Relaxed structures from a DFT study of an adlayer of NH2 on Mo(321)

They can include metastable forms and reference structures, such as a clean host or a free molecule. Learned potentials proposed many of the starting structures, and made any amorphous part.

A slab (H2Mo66N), relaxed in rev-vdW-DF2 with the first 30 atoms held:
69
Lattice="9.9571 0 0 -1.9914 11.1768 0 0 0 25" pbc="T T F"
Mo 0 0 6
Mo 7.966 1.863 6
Mo 5.974 3.726 6
Mo 3.983 5.588 6
Mo 1.991 7.451 6
Mo 0 9.314 6
Mo 2.987 0.532 6.841
Mo 0.996 2.395 6.841
Mo 8.961 4.258 6.841
Mo 6.97 6.121 6.841
Mo 4.978 7.983 6.841
Mo 2.987 9.846 6.841
Mo 5.974 1.065 7.683
Mo 3.983 2.927 7.683
Mo 1.991 4.79 7.683
Mo 0 6.653 7.683
Mo 7.966 8.516 7.683
Mo 5.974 10.379 7.683
Mo 8.961 1.597 8.525
Mo 6.97 3.46 8.525
Mo 4.978 5.322 8.525
Mo 2.987 7.185 8.525
Mo 0.996 9.048 8.525
Mo -0.996 10.911 8.525
Mo 3.983 0.266 9.366
Mo 1.991 2.129 9.366
Mo 0 3.992 9.366
Mo 7.966 5.854 9.366
Mo 5.974 7.717 9.366
Mo 3.983 9.58 9.366
Mo 6.992 0.794 10.217
Mo 5.002 2.656 10.219
Mo 3.003 4.514 10.222
Mo 1.012 6.38 10.214
Mo -0.977 8.252 10.212
Mo 6.992 10.109 10.218
Mo 0.043 1.309 11.072
Mo 8.005 3.173 11.069
Mo 6.005 5.029 11.065
Mo 4.021 6.889 11.069
Mo 2.028 8.752 11.068
Mo 0.039 10.618 11.07
Mo 3.026 1.843 11.9
Mo 1.016 3.723 11.918
Mo -0.991 5.594 11.855
Mo 7.005 7.437 11.901
Mo 5.014 9.295 11.901
Mo 3.024 11.157 11.908
Mo 7.992 0.518 12.767
Mo 5.998 2.379 12.776
Mo 3.99 4.231 12.789
Mo 1.993 6.097 12.771
Mo 0.016 7.946 12.773
Mo 7.984 9.826 12.773
Mo 0.974 1.104 13.482
Mo 8.944 2.975 13.464
Mo 6.969 4.825 13.47
Mo 4.946 6.685 13.477
Mo 2.951 8.527 13.475
Mo 0.965 10.403 13.479
Mo 3.96 1.568 14.233
Mo 7.983 7.134 14.231
Mo 5.936 9.028 14.218
Mo 3.969 10.872 14.218
Mo 1.992 3.406 14.292
Mo -0.001 5.34 14.315
N 1.176 4.523 15.933
H 1.807 5.195 16.383
H 0.682 4.004 16.666

A slab (H2Mo66N), relaxed in rev-vdW-DF2 with the first 30 atoms held:
69
Lattice="9.9571 0 0 -1.9914 11.1768 0 0 0 25" pbc="T T F"
Mo 0 0 6
Mo 7.966 1.863 6
Mo 5.974 3.726 6
Mo 3.983 5.588 6
Mo 1.991 7.451 6
Mo 0 9.314 6
Mo 2.987 0.532 6.841
Mo 0.996 2.395 6.841
Mo 8.961 4.258 6.841
Mo 6.97 6.121 6.841
Mo 4.978 7.983 6.841
Mo 2.987 9.846 6.841
Mo 5.974 1.065 7.683
Mo 3.983 2.927 7.683
Mo 1.991 4.79 7.683
Mo 0 6.653 7.683
Mo 7.966 8.516 7.683
Mo 5.974 10.379 7.683
Mo 8.961 1.597 8.525
Mo 6.97 3.46 8.525
Mo 4.978 5.322 8.525
Mo 2.987 7.185 8.525
Mo 0.996 9.048 8.525
Mo -0.996 10.911 8.525
Mo 3.983 0.266 9.366
Mo 1.991 2.129 9.366
Mo 0 3.992 9.366
Mo 7.966 5.854 9.366
Mo 5.974 7.717 9.366
Mo 3.983 9.58 9.366
Mo 6.993 0.788 10.217
Mo 5.002 2.655 10.21
Mo 3.007 4.52 10.221
Mo 1.016 6.38 10.219
Mo -0.97 8.241 10.21
Mo 6.99 10.1 10.214
Mo 0.036 1.308 11.068
Mo 8.001 3.179 11.076
Mo 6.012 5.04 11.09
Mo 4.023 6.902 11.068
Mo 2.038 8.753 11.065
Mo 0.041 10.617 11.066
Mo 3.023 1.834 11.901
Mo 1.026 3.699 11.901
Mo -0.949 5.562 11.904
Mo 7.013 7.411 11.919
Mo 5.017 9.285 11.9
Mo 3.029 11.152 11.905
Mo 3.981 4.237 12.715
Mo 7.989 0.524 12.774
Mo 5.989 2.389 12.771
Mo 2.031 6.111 12.769
Mo 0.043 7.971 12.778
Mo 7.995 9.838 12.753
Mo 0.967 1.078 13.481
Mo 8.919 2.963 13.495
Mo 2.986 8.521 13.487
Mo 0.965 10.406 13.478
Mo 6.933 4.769 13.575
Mo 4.99 6.698 13.594
Mo 3.956 1.564 14.218
Mo 1.964 3.425 14.204
Mo 0 5.304 14.222
Mo 8.019 7.199 14.21
Mo 5.975 9.043 14.212
Mo 3.962 10.891 14.221
N 5.584 5.332 15.177
H 4.946 4.582 15.467
H 5.938 5.797 16.019

A slab (H8Mo66N4), relaxed in rev-vdW-DF2 with the first 30 atoms held:
78
Lattice="9.9571 0 0 -1.9914 11.1768 0 0 0 25" pbc="T T F"
Mo 0 0 6
Mo 7.966 1.863 6
Mo 5.974 3.726 6
Mo 3.983 5.588 6
Mo 1.991 7.451 6
Mo 0 9.314 6
Mo 2.987 0.532 6.841
Mo 0.996 2.395 6.841
Mo 8.961 4.258 6.841
Mo 6.97 6.121 6.841
Mo 4.978 7.983 6.841
Mo 2.987 9.846 6.841
Mo 5.974 1.065 7.683
Mo 3.983 2.927 7.683
Mo 1.991 4.79 7.683
Mo 0 6.653 7.683
Mo 7.966 8.516 7.683
Mo 5.974 10.379 7.683
Mo 8.961 1.597 8.525
Mo 6.97 3.46 8.525
Mo 4.978 5.322 8.525
Mo 2.987 7.185 8.525
Mo 0.996 9.048 8.525
Mo -0.996 10.911 8.525
Mo 3.983 0.266 9.366
Mo 1.991 2.129 9.366
Mo 0 3.992 9.366
Mo 7.966 5.854 9.366
Mo 5.974 7.717 9.366
Mo 3.983 9.58 9.366
Mo 6.991 0.808 10.212
Mo 4.994 2.674 10.219
Mo 3.001 4.529 10.223
Mo 1.016 6.397 10.212
Mo -0.98 8.263 10.219
Mo 6.983 10.117 10.222
Mo 0.043 1.312 11.074
Mo 7.998 3.17 11.06
Mo 6.008 5.036 11.067
Mo 4.026 6.901 11.075
Mo 2.024 8.758 11.06
Mo 0.033 10.624 11.067
Mo 4.98 0.01 11.822
Mo -0.994 5.598 11.822
Mo 3 1.875 11.909
Mo 0.99 3.752 11.883
Mo 6.983 7.463 11.909
Mo 4.973 9.34 11.883
Mo 7.956 0.488 12.777
Mo 5.965 2.34 12.772
Mo 3.964 4.232 12.787
Mo 1.982 6.076 12.777
Mo -0.009 7.929 12.772
Mo 7.947 9.821 12.786
Mo 0.983 1.128 13.47
Mo 8.977 2.986 13.453
Mo 6.975 4.84 13.455
Mo 4.967 6.718 13.47
Mo 3.002 8.575 13.453
Mo 1.001 10.429 13.455
Mo 4.01 1.51 14.281
Mo 0.011 5.306 14.322
Mo 7.994 7.101 14.28
Mo 3.993 10.894 14.322
Mo 2.001 3.454 14.409
Mo 5.984 9.043 14.409
N 3.3 2.59 15.942
N 7.294 8.192 15.938
N 1.12 4.648 16
N 5.097 10.231 16.002
H 7.933 8.886 16.34
H 3.934 3.279 16.359
H 1.743 5.346 16.419
H 5.719 10.926 16.427
H 2.817 2.097 16.699
H 6.819 7.709 16.706
H 0.642 4.145 16.754
H 4.615 9.725 16.751

A slab (H8Mo66N4), relaxed in rev-vdW-DF2 with the first 30 atoms held:
78
Lattice="9.9571 0 0 -1.9914 11.1768 0 0 0 25" pbc="T T F"
Mo 0 0 6
Mo 7.966 1.863 6
Mo 5.974 3.726 6
Mo 3.983 5.588 6
Mo 1.991 7.451 6
Mo 0 9.314 6
Mo 2.987 0.532 6.841
Mo 0.996 2.395 6.841
Mo 8.961 4.258 6.841
Mo 6.97 6.121 6.841
Mo 4.978 7.983 6.841
Mo 2.987 9.846 6.841
Mo 5.974 1.065 7.683
Mo 3.983 2.927 7.683
Mo 1.991 4.79 7.683
Mo 0 6.653 7.683
Mo 7.966 8.516 7.683
Mo 5.974 10.379 7.683
Mo 8.961 1.597 8.525
Mo 6.97 3.46 8.525
Mo 4.978 5.322 8.525
Mo 2.987 7.185 8.525
Mo 0.996 9.048 8.525
Mo -0.996 10.911 8.525
Mo 3.983 0.266 9.366
Mo 1.991 2.129 9.366
Mo 0 3.992 9.366
Mo 7.966 5.854 9.366
Mo 5.974 7.717 9.366
Mo 3.983 9.58 9.366
Mo 6.982 0.8 10.226
Mo 4.99 2.667 10.22
Mo 3.005 4.537 10.211
Mo 1.013 6.403 10.216
Mo -0.973 8.26 10.214
Mo 6.988 10.124 10.22
Mo 0.033 1.306 11.063
Mo 7.993 3.167 11.064
Mo 6.01 5.03 11.064
Mo 4.016 6.899 11.063
Mo 2.039 8.77 11.078
Mo 0.039 10.63 11.071
Mo 0.989 3.742 11.824
Mo 6.98 7.454 11.832
Mo 4.975 0.029 11.894
Mo 2.973 1.896 11.871
Mo -0.984 5.599 11.898
Mo 4.998 9.32 11.906
Mo 7.945 0.496 12.788
Mo 5.94 2.346 12.797
Mo 3.965 4.214 12.771
Mo 1.981 6.075 12.775
Mo 0.004 7.969 12.763
Mo 7.966 9.794 12.779
Mo 1.002 1.131 13.452
Mo 8.956 2.979 13.45
Mo 6.947 4.83 13.454
Mo 4.99 6.689 13.453
Mo 2.987 8.582 13.474
Mo 1.019 10.461 13.469
Mo 1.96 3.473 14.315
Mo 0.007 5.261 14.284
Mo 7.976 7.169 14.308
Mo 6.035 8.94 14.29
Mo 3.988 1.598 14.414
Mo 4.02 10.878 14.401
N -0.785 6.397 15.936
N 5.335 10.016 15.945
N 5.225 0.858 15.989
N 3.063 2.812 15.985
H 5.855 1.569 16.378
H 3.682 3.513 16.405
H -0.148 7.08 16.359
H 5.962 10.718 16.351
H 2.588 2.307 16.74
H 8.694 5.889 16.687
H 4.857 9.529 16.71
H 4.762 0.384 16.771

A slab (H8Mo66N4), relaxed in rev-vdW-DF2 with the first 30 atoms held:
78
Lattice="9.9571 0 0 -1.9914 11.1768 0 0 0 25" pbc="T T F"
Mo 0 0 6
Mo 7.966 1.863 6
Mo 5.974 3.726 6
Mo 3.983 5.588 6
Mo 1.991 7.451 6
Mo 0 9.314 6
Mo 2.987 0.532 6.841
Mo 0.996 2.395 6.841
Mo 8.961 4.258 6.841
Mo 6.97 6.121 6.841
Mo 4.978 7.983 6.841
Mo 2.987 9.846 6.841
Mo 5.974 1.065 7.683
Mo 3.983 2.927 7.683
Mo 1.991 4.79 7.683
Mo 0 6.653 7.683
Mo 7.966 8.516 7.683
Mo 5.974 10.379 7.683
Mo 8.961 1.597 8.525
Mo 6.97 3.46 8.525
Mo 4.978 5.322 8.525
Mo 2.987 7.185 8.525
Mo 0.996 9.048 8.525
Mo -0.996 10.911 8.525
Mo 3.983 0.266 9.366
Mo 1.991 2.129 9.366
Mo 0 3.992 9.366
Mo 7.966 5.854 9.366
Mo 5.974 7.717 9.366
Mo 3.983 9.58 9.366
Mo 6.99 0.809 10.213
Mo 4.996 2.663 10.216
Mo 3.006 4.53 10.219
Mo 1.016 6.393 10.21
Mo -0.983 8.261 10.219
Mo 6.984 10.12 10.221
Mo 0.041 1.309 11.063
Mo 8.01 3.172 11.063
Mo 6.005 5.04 11.065
Mo 4.019 6.909 11.073
Mo 2.023 8.774 11.088
Mo 0.041 10.632 11.062
Mo 2.996 1.864 11.847
Mo -0.992 5.59 11.84
Mo 4.992 9.322 11.846
Mo 1.016 3.732 11.911
Mo 6.976 7.458 11.908
Mo 3.006 11.17 11.924
Mo -0.038 7.925 12.724
Mo 7.976 0.493 12.792
Mo 5.974 2.378 12.751
Mo 3.976 4.214 12.784
Mo 1.973 6.102 12.768
Mo 7.972 9.83 12.758
Mo 1.031 1.1 13.464
Mo 8.946 2.993 13.457
Mo 6.981 4.83 13.458
Mo 4.954 6.72 13.472
Mo 2.986 8.523 13.539
Mo 1.007 10.454 13.556
Mo 4.01 1.618 14.324
Mo 2.027 3.389 14.3
Mo -0.005 5.314 14.325
Mo 7.994 7.106 14.286
Mo 5.986 9.056 14.315
Mo 4.078 10.88 14.285
N 1.623 9.101 15.152
H 0.988 8.346 15.439
N 5.28 0.894 15.921
N 1.221 4.549 15.935
N 7.23 8.29 15.919
H 1.993 9.544 15.999
H 5.932 1.603 16.274
H 1.874 5.225 16.346
H 7.868 8.987 16.318
H 4.838 0.452 16.733
H 0.751 4.049 16.697
H 6.76 7.803 16.689

A slab (H8Mo66N4), relaxed in rev-vdW-DF2 with the first 30 atoms held:
78
Lattice="9.9571 0 0 -1.9914 11.1768 0 0 0 25" pbc="T T F"
Mo 0 0 6
Mo 7.966 1.863 6
Mo 5.974 3.726 6
Mo 3.983 5.588 6
Mo 1.991 7.451 6
Mo 0 9.314 6
Mo 2.987 0.532 6.841
Mo 0.996 2.395 6.841
Mo 8.961 4.258 6.841
Mo 6.97 6.121 6.841
Mo 4.978 7.983 6.841
Mo 2.987 9.846 6.841
Mo 5.974 1.065 7.683
Mo 3.983 2.927 7.683
Mo 1.991 4.79 7.683
Mo 0 6.653 7.683
Mo 7.966 8.516 7.683
Mo 5.974 10.379 7.683
Mo 8.961 1.597 8.525
Mo 6.97 3.46 8.525
Mo 4.978 5.322 8.525
Mo 2.987 7.185 8.525
Mo 0.996 9.048 8.525
Mo -0.996 10.911 8.525
Mo 3.983 0.266 9.366
Mo 1.991 2.129 9.366
Mo 0 3.992 9.366
Mo 7.966 5.854 9.366
Mo 5.974 7.717 9.366
Mo 3.983 9.58 9.366
Mo 6.987 0.814 10.207
Mo 5.005 2.683 10.211
Mo 3.008 4.531 10.225
Mo 1.012 6.385 10.223
Mo -0.986 8.253 10.225
Mo 6.98 10.12 10.217
Mo 0.038 1.306 11.066
Mo 8.01 3.184 11.073
Mo 6.019 5.046 11.07
Mo 4.021 6.9 11.071
Mo 2.018 8.752 11.061
Mo 0.021 10.612 11.057
Mo 4.97 0.017 11.82
Mo 3.024 1.847 11.869
Mo 1.023 3.721 11.905
Mo -0.992 5.61 11.889
Mo 6.959 7.483 11.88
Mo 4.959 9.346 11.866
Mo 7.951 0.5 12.758
Mo 5.995 2.368 12.759
Mo 3.999 4.231 12.777
Mo 1.98 6.085 12.794
Mo -0.026 7.933 12.787
Mo 7.919 9.791 12.8
Mo 2.987 8.58 13.447
Mo 0.976 10.405 13.445
Mo 0.968 1.09 13.466
Mo 8.968 2.975 13.466
Mo 7.006 4.875 13.476
Mo 4.99 6.735 13.456
Mo 3.978 1.537 14.222
Mo 2.038 3.343 14.279
Mo 3.939 10.945 14.295
Mo 0.084 5.275 14.397
Mo 7.979 7.149 14.408
Mo 5.945 9.085 14.405
N -0.626 6.519 15.945
N 1.321 4.362 15.962
N 7.04 8.2 16
N 5.078 10.343 15.963
H 0.016 7.266 16.232
H 5.707 11.063 16.334
H 1.94 5.034 16.426
H 7.615 8.857 16.538
H 0.815 3.84 16.683
H 6.498 7.641 16.666
H -1.028 6.102 16.791
H 4.621 9.873 16.75

A slab (H12Mo66N6), relaxed in rev-vdW-DF2 with the first 30 atoms held:
84
Lattice="9.9571 0 0 -1.9914 11.1768 0 0 0 25" pbc="T T F"
Mo 0 0 6
Mo 7.966 1.863 6
Mo 5.974 3.726 6
Mo 3.983 5.588 6
Mo 1.991 7.451 6
Mo 0 9.314 6
Mo 2.987 0.532 6.841
Mo 0.996 2.395 6.841
Mo 8.961 4.258 6.841
Mo 6.97 6.121 6.841
Mo 4.978 7.983 6.841
Mo 2.987 9.846 6.841
Mo 5.974 1.065 7.683
Mo 3.983 2.927 7.683
Mo 1.991 4.79 7.683
Mo 0 6.653 7.683
Mo 7.966 8.516 7.683
Mo 5.974 10.379 7.683
Mo 8.961 1.597 8.525
Mo 6.97 3.46 8.525
Mo 4.978 5.322 8.525
Mo 2.987 7.185 8.525
Mo 0.996 9.048 8.525
Mo -0.996 10.911 8.525
Mo 3.983 0.266 9.366
Mo 1.991 2.129 9.366
Mo 0 3.992 9.366
Mo 7.966 5.854 9.366
Mo 5.974 7.717 9.366
Mo 3.983 9.58 9.366
Mo 6.991 0.809 10.218
Mo 4.994 2.674 10.222
Mo 3.008 4.534 10.218
Mo 1.011 6.399 10.222
Mo -0.975 8.26 10.218
Mo 6.985 10.125 10.222
Mo 0.036 1.316 11.068
Mo 8.006 3.17 11.062
Mo 6.01 5.042 11.068
Mo 4.023 6.895 11.062
Mo 2.027 8.767 11.068
Mo 0.04 10.621 11.062
Mo 4.976 0.027 11.871
Mo 2.979 1.883 11.865
Mo 0.993 3.752 11.871
Mo 8.953 5.609 11.865
Mo 6.967 7.478 11.871
Mo 4.971 9.334 11.865
Mo 5.967 2.361 12.75
Mo 7.937 0.472 12.792
Mo 3.954 4.197 12.792
Mo 1.984 6.086 12.75
Mo -0.029 7.923 12.792
Mo 7.958 9.812 12.75
Mo 1.002 1.104 13.438
Mo 6.976 4.83 13.438
Mo 2.993 8.555 13.437
Mo 8.982 2.998 13.466
Mo 4.999 6.723 13.465
Mo 1.016 10.449 13.466
Mo 3.957 1.542 14.388
Mo 2.021 3.461 14.371
Mo -0.025 5.269 14.389
Mo 7.996 7.187 14.371
Mo 5.948 8.993 14.388
Mo 4.013 10.913 14.371
N 5.471 1.156 15.859
H 6.143 1.926 15.945
N 1.487 4.88 15.86
H 2.16 5.649 15.947
N 7.46 8.607 15.859
H 8.133 9.377 15.945
N 2.857 2.362 16.019
N 8.835 6.092 16.019
N 4.848 9.814 16.018
H 2.226 1.709 16.491
H 8.204 5.441 16.494
H 4.214 9.162 16.491
H 3.342 2.915 16.733
H -0.636 6.646 16.731
H 5.333 10.366 16.733
H 5.179 0.862 16.796
H 1.194 4.586 16.797
H 7.168 8.313 16.797

A slab (H12Mo66N6), relaxed in rev-vdW-DF2 with the first 30 atoms held:
84
Lattice="9.9571 0 0 -1.9914 11.1768 0 0 0 25" pbc="T T F"
Mo 0 0 6
Mo 7.966 1.863 6
Mo 5.974 3.726 6
Mo 3.983 5.588 6
Mo 1.991 7.451 6
Mo 0 9.314 6
Mo 2.987 0.532 6.841
Mo 0.996 2.395 6.841
Mo 8.961 4.258 6.841
Mo 6.97 6.121 6.841
Mo 4.978 7.983 6.841
Mo 2.987 9.846 6.841
Mo 5.974 1.065 7.683
Mo 3.983 2.927 7.683
Mo 1.991 4.79 7.683
Mo 0 6.653 7.683
Mo 7.966 8.516 7.683
Mo 5.974 10.379 7.683
Mo 8.961 1.597 8.525
Mo 6.97 3.46 8.525
Mo 4.978 5.322 8.525
Mo 2.987 7.185 8.525
Mo 0.996 9.048 8.525
Mo -0.996 10.911 8.525
Mo 3.983 0.266 9.366
Mo 1.991 2.129 9.366
Mo 0 3.992 9.366
Mo 7.966 5.854 9.366
Mo 5.974 7.717 9.366
Mo 3.983 9.58 9.366
Mo 6.987 0.819 10.215
Mo 4.99 2.67 10.229
Mo 3.011 4.533 10.21
Mo 1.005 6.394 10.222
Mo -0.978 8.258 10.219
Mo 6.992 10.127 10.199
Mo 0.037 1.331 11.087
Mo 8.009 3.182 11.068
Mo 6.018 5.034 11.069
Mo 4.016 6.889 11.052
Mo 2.018 8.769 11.059
Mo 0.041 10.634 11.069
Mo 4.975 9.315 11.806
Mo 4.986 0.008 11.892
Mo 2.996 1.882 11.884
Mo 1 3.734 11.894
Mo 8.956 5.611 11.875
Mo 6.963 7.477 11.867
Mo 7.928 0.471 12.707
Mo 1.987 6.093 12.728
Mo 5.982 2.374 12.765
Mo 3.972 4.206 12.81
Mo -0.036 7.934 12.798
Mo 7.946 9.815 12.754
Mo 4.992 6.725 13.444
Mo 2.998 8.554 13.441
Mo 1.003 1.064 13.514
Mo 6.999 4.84 13.455
Mo 0.977 10.449 13.481
Mo 9.017 3.03 13.57
Mo 5.965 9.038 14.309
Mo 4.03 10.819 14.258
Mo 3.998 1.525 14.393
Mo 2.108 3.509 14.365
Mo 0.008 5.305 14.392
Mo 7.962 7.202 14.401
N 9.623 1.634 15.146
H 8.962 0.898 15.425
N 1.58 4.972 15.822
N 5.436 0.821 15.901
H 2.246 5.752 15.856
H 0.02 2.095 15.993
N 2.983 2.444 16.02
N -1.033 6.186 16.027
N 7.175 8.527 15.961
H 6.089 1.558 16.188
H 7.844 9.243 16.261
H 2.381 1.808 16.553
H 8.317 5.563 16.567
H 5.025 0.405 16.742
H 3.52 3.008 16.687
H -0.518 6.782 16.684
H 1.327 4.719 16.784
H 6.767 8.089 16.793

A slab (H12Mo66N6), relaxed in rev-vdW-DF2 with the first 30 atoms held:
84
Lattice="9.9571 0 0 -1.9914 11.1768 0 0 0 25" pbc="T T F"
Mo 0 0 6
Mo 7.966 1.863 6
Mo 5.974 3.726 6
Mo 3.983 5.588 6
Mo 1.991 7.451 6
Mo 0 9.314 6
Mo 2.987 0.532 6.841
Mo 0.996 2.395 6.841
Mo 8.961 4.258 6.841
Mo 6.97 6.121 6.841
Mo 4.978 7.983 6.841
Mo 2.987 9.846 6.841
Mo 5.974 1.065 7.683
Mo 3.983 2.927 7.683
Mo 1.991 4.79 7.683
Mo 0 6.653 7.683
Mo 7.966 8.516 7.683
Mo 5.974 10.379 7.683
Mo 8.961 1.597 8.525
Mo 6.97 3.46 8.525
Mo 4.978 5.322 8.525
Mo 2.987 7.185 8.525
Mo 0.996 9.048 8.525
Mo -0.996 10.911 8.525
Mo 3.983 0.266 9.366
Mo 1.991 2.129 9.366
Mo 0 3.992 9.366
Mo 7.966 5.854 9.366
Mo 5.974 7.717 9.366
Mo 3.983 9.58 9.366
Mo 6.989 0.809 10.213
Mo 4.996 2.677 10.223
Mo 3.004 4.535 10.222
Mo 1.014 6.397 10.213
Mo -0.978 8.266 10.223
Mo 6.987 10.123 10.222
Mo 0.033 1.306 11.068
Mo 8.005 3.178 11.069
Mo 6.014 5.039 11.059
Mo 4.016 6.895 11.067
Mo 2.031 8.767 11.069
Mo 0.039 10.627 11.059
Mo 4.975 0.03 11.862
Mo 2.975 1.882 11.857
Mo 0.989 3.748 11.878
Mo -0.999 5.618 11.862
Mo 6.958 7.47 11.857
Mo 4.972 9.337 11.878
Mo 5.964 2.355 12.747
Mo -0.01 7.944 12.747
Mo 7.938 0.497 12.775
Mo 3.956 4.192 12.798
Mo 1.964 6.085 12.775
Mo 7.938 9.78 12.798
Mo 0.987 1.1 13.433
Mo 4.97 6.688 13.433
Mo 8.991 2.996 13.461
Mo 7 4.856 13.46
Mo 3.016 8.585 13.461
Mo 1.025 10.444 13.46
Mo 3.938 1.526 14.377
Mo 2.005 3.424 14.38
Mo 0.066 5.354 14.391
Mo 7.92 7.114 14.377
Mo 5.987 9.012 14.38
Mo 4.048 10.943 14.391
N 5.398 1.147 15.876
N 1.402 4.717 15.935
N -0.578 6.732 15.877
N 5.381 10.303 15.937
H 6.065 1.913 16.02
N 2.777 2.25 16.007
H 0.089 7.499 16.024
N 6.76 7.838 16.007
H 2.059 5.463 16.185
H 6.037 11.048 16.19
H 2.138 1.565 16.422
H 6.122 7.154 16.422
H 5.078 0.818 16.793
H 3.226 2.772 16.768
H 1.006 4.331 16.799
H -0.899 6.402 16.793
H 7.209 8.361 16.767
H 4.982 9.914 16.798

A slab (H12Mo66N6), relaxed in rev-vdW-DF2 with the first 30 atoms held:
84
Lattice="9.9571 0 0 -1.9914 11.1768 0 0 0 25" pbc="T T F"
Mo 0 0 6
Mo 7.966 1.863 6
Mo 5.974 3.726 6
Mo 3.983 5.588 6
Mo 1.991 7.451 6
Mo 0 9.314 6
Mo 2.987 0.532 6.841
Mo 0.996 2.395 6.841
Mo 8.961 4.258 6.841
Mo 6.97 6.121 6.841
Mo 4.978 7.983 6.841
Mo 2.987 9.846 6.841
Mo 5.974 1.065 7.683
Mo 3.983 2.927 7.683
Mo 1.991 4.79 7.683
Mo 0 6.653 7.683
Mo 7.966 8.516 7.683
Mo 5.974 10.379 7.683
Mo 8.961 1.597 8.525
Mo 6.97 3.46 8.525
Mo 4.978 5.322 8.525
Mo 2.987 7.185 8.525
Mo 0.996 9.048 8.525
Mo -0.996 10.911 8.525
Mo 3.983 0.266 9.366
Mo 1.991 2.129 9.366
Mo 0 3.992 9.366
Mo 7.966 5.854 9.366
Mo 5.974 7.717 9.366
Mo 3.983 9.58 9.366
Mo 6.982 0.812 10.22
Mo 4.996 2.679 10.211
Mo 3.012 4.545 10.21
Mo 1.008 6.39 10.225
Mo -0.976 8.255 10.217
Mo 6.984 10.124 10.215
Mo 0.029 1.325 11.085
Mo 8.012 3.181 11.067
Mo 6.022 5.045 11.066
Mo 4.028 6.9 11.059
Mo 2.022 8.765 11.07
Mo 0.025 10.627 11.062
Mo 2.998 1.87 11.81
Mo 4.96 0.029 11.868
Mo 1.018 3.718 11.907
Mo -0.993 5.603 11.88
Mo 6.971 7.479 11.871
Mo 4.965 9.335 11.867
Mo 7.901 0.461 12.739
Mo 5.98 2.374 12.748
Mo 3.998 4.217 12.77
Mo 1.991 6.098 12.757
Mo -0.031 7.929 12.8
Mo 7.942 9.808 12.753
Mo 2.982 8.561 13.436
Mo 1.002 1.065 13.521
Mo 7.02 4.838 13.46
Mo 5.007 6.745 13.464
Mo 0.994 10.452 13.46
Mo 8.984 3.013 13.566
Mo 3.992 1.603 14.305
Mo 2.105 3.405 14.256
Mo 0.054 5.273 14.402
Mo 8.027 7.185 14.39
Mo 5.931 9.007 14.393
Mo 3.96 10.924 14.379
N 9.6 1.631 15.146
H 8.965 0.874 15.422
N 5.257 1.12 15.933
N 1.481 4.562 15.91
N 7.425 8.599 15.869
H 0.027 2.054 15.997
N -0.901 6.249 16.025
H 8.115 9.351 15.981
N 4.806 9.818 16.014
H 5.909 1.871 16.182
H 2.144 5.296 16.183
H 4.174 9.142 16.455
H 8.482 5.658 16.636
H -0.354 6.882 16.617
H 4.872 0.716 16.792
H 1.082 4.171 16.769
H 7.122 8.292 16.799
H 5.255 10.359 16.761

A slab (H16Mo66N8), relaxed in rev-vdW-DF2 with the first 30 atoms held:
90
Lattice="9.9571 0 0 -1.9914 11.1768 0 0 0 25" pbc="T T F"
Mo 0 0 6
Mo 7.966 1.863 6
Mo 5.974 3.726 6
Mo 3.983 5.588 6
Mo 1.991 7.451 6
Mo 0 9.314 6
Mo 2.987 0.532 6.841
Mo 0.996 2.395 6.841
Mo 8.961 4.258 6.841
Mo 6.97 6.121 6.841
Mo 4.978 7.983 6.841
Mo 2.987 9.846 6.841
Mo 5.974 1.065 7.683
Mo 3.983 2.927 7.683
Mo 1.991 4.79 7.683
Mo 0 6.653 7.683
Mo 7.966 8.516 7.683
Mo 5.974 10.379 7.683
Mo 8.961 1.597 8.525
Mo 6.97 3.46 8.525
Mo 4.978 5.322 8.525
Mo 2.987 7.185 8.525
Mo 0.996 9.048 8.525
Mo -0.996 10.911 8.525
Mo 3.983 0.266 9.366
Mo 1.991 2.129 9.366
Mo 0 3.992 9.366
Mo 7.966 5.854 9.366
Mo 5.974 7.717 9.366
Mo 3.983 9.58 9.366
Mo 6.992 0.812 10.209
Mo 4.99 2.672 10.223
Mo 3.014 4.534 10.209
Mo 1.012 6.396 10.211
Mo -0.977 8.258 10.217
Mo 6.987 10.127 10.217
Mo 0.044 1.326 11.082
Mo 8.012 3.174 11.058
Mo 6.017 5.045 11.063
Mo 4.022 6.905 11.057
Mo 2.022 8.784 11.081
Mo 0.038 10.636 11.067
Mo 4.974 0.008 11.886
Mo 2.996 1.877 11.871
Mo 1.006 3.73 11.886
Mo 8.957 5.592 11.86
Mo 6.961 7.475 11.865
Mo 4.976 9.325 11.865
Mo 7.925 0.469 12.739
Mo 5.989 2.378 12.715
Mo 1.985 6.098 12.717
Mo -0.057 7.916 12.73
Mo 7.955 9.817 12.737
Mo 3.972 4.217 12.795
Mo 7.002 4.814 13.442
Mo 1.021 1.051 13.515
Mo 4.99 6.738 13.467
Mo 2.984 8.5 13.504
Mo 9.015 3.019 13.557
Mo 1.035 10.478 13.566
Mo 4.067 10.959 14.338
Mo 4.004 1.574 14.381
Mo 2.094 3.517 14.355
Mo 0.003 5.289 14.381
Mo 7.993 7.179 14.356
Mo 5.949 9.004 14.384
N 9.637 1.634 15.147
N 1.639 9.062 15.136
H 8.981 0.898 15.435
H 0.983 8.322 15.414
N 5.629 1.3 15.779
H 6.296 2.081 15.762
N 1.589 5.007 15.808
H 2.29 5.758 15.823
N 7.505 8.646 15.829
H 8.193 9.406 15.888
H 0.028 2.113 15.985
N 2.924 2.41 16.023
N 8.826 6.069 16.017
H 1.985 9.53 15.982
N 4.827 9.819 16.017
H 8.187 5.393 16.447
H 4.213 9.119 16.446
H 2.305 1.749 16.502
H 3.427 2.955 16.731
H 5.399 1.081 16.755
H 1.347 4.761 16.774
H -0.689 6.608 16.77
H 7.227 8.371 16.777
H 5.292 10.335 16.771
